Relaxed crystal structures

Ge2SiS6 (Ibam), relaxed in r2SCAN+rVV10:
{"group": "Ibam", "cell": {"a": 5.922, "b": 12.533, "c": 11.352}, "sites": [["Ge", "8j", 0.0895, 0.1696, 0], ["Si", "4a", 0, 0, 0.25], ["S", "8j", 0.2144, 0.3378, 0], ["S", "16k", 0.245, 0.0917, 0.1573]]}

Sn2SiS6 (Ibam), relaxed in r2SCAN+rVV10:
{"group": "Ibam", "cell": {"a": 6.218, "b": 13.087, "c": 11.875}, "sites": [["Sn", "8j", 0.0616, 0.1671, 0], ["Si", "4a", 0, 0, 0.25], ["S", "8j", 0.1768, 0.3435, 0], ["S", "16k", 0.2331, 0.0865, 0.1598]]}

Sn2SiSe6 (Ibam), relaxed in r2SCAN+rVV10:
{"group": "Ibam", "cell": {"a": 6.485, "b": 13.546, "c": 12.501}, "sites": [["Sn", "8j", 0.0644, 0.1688, 0], ["Si", "4a", 0, 0, 0.25], ["Se", "8j", 0.1756, 0.3499, 0], ["Se", "16k", 0.2425, 0.0898, 0.1613]]}

Ge2SiSe6 (Ibam), relaxed in r2SCAN+rVV10:
{"group": "Ibam", "cell": {"a": 6.222, "b": 13.092, "c": 12.02}, "sites": [["Ge", "8j", 0.089, 0.1705, 0], ["Si", "4a", 0, 0, 0.25], ["Se", "8j", 0.2093, 0.3432, 0], ["Se", "16k", 0.252, 0.0943, 0.1588]]}

Pb2SiS6 (Ibam), relaxed in r2SCAN+rVV10:
{"group": "Ibam", "cell": {"a": 6.391, "b": 13.167, "c": 12.093}, "sites": [["Pb", "8j", 0.0413, 0.1671, 0], ["Si", "4a", 0, 0, 0.25], ["S", "8j", 0.1534, 0.3507, 0], ["S", "16k", 0.2276, 0.0848, 0.1614]]}

Ge2SiSe6 (C2/c), relaxed in r2SCAN+rVV10:
{"group": "I2/a", "cell": {"a": 11.49, "b": 6.109, "c": 13.867, "beta": 92.81}, "sites": [["Ge", "8f", 0.0198, 0.091, 0.1674], ["Si", "4e", 0.25, 0.014, 0], ["Se", "8f", 0.9762, 0.2015, 0.326], ["Se", "8f", 0.2004, 0.2417, 0.1218], ["Se", "8f", 0.8859, 0.2415, 0.0478]]}
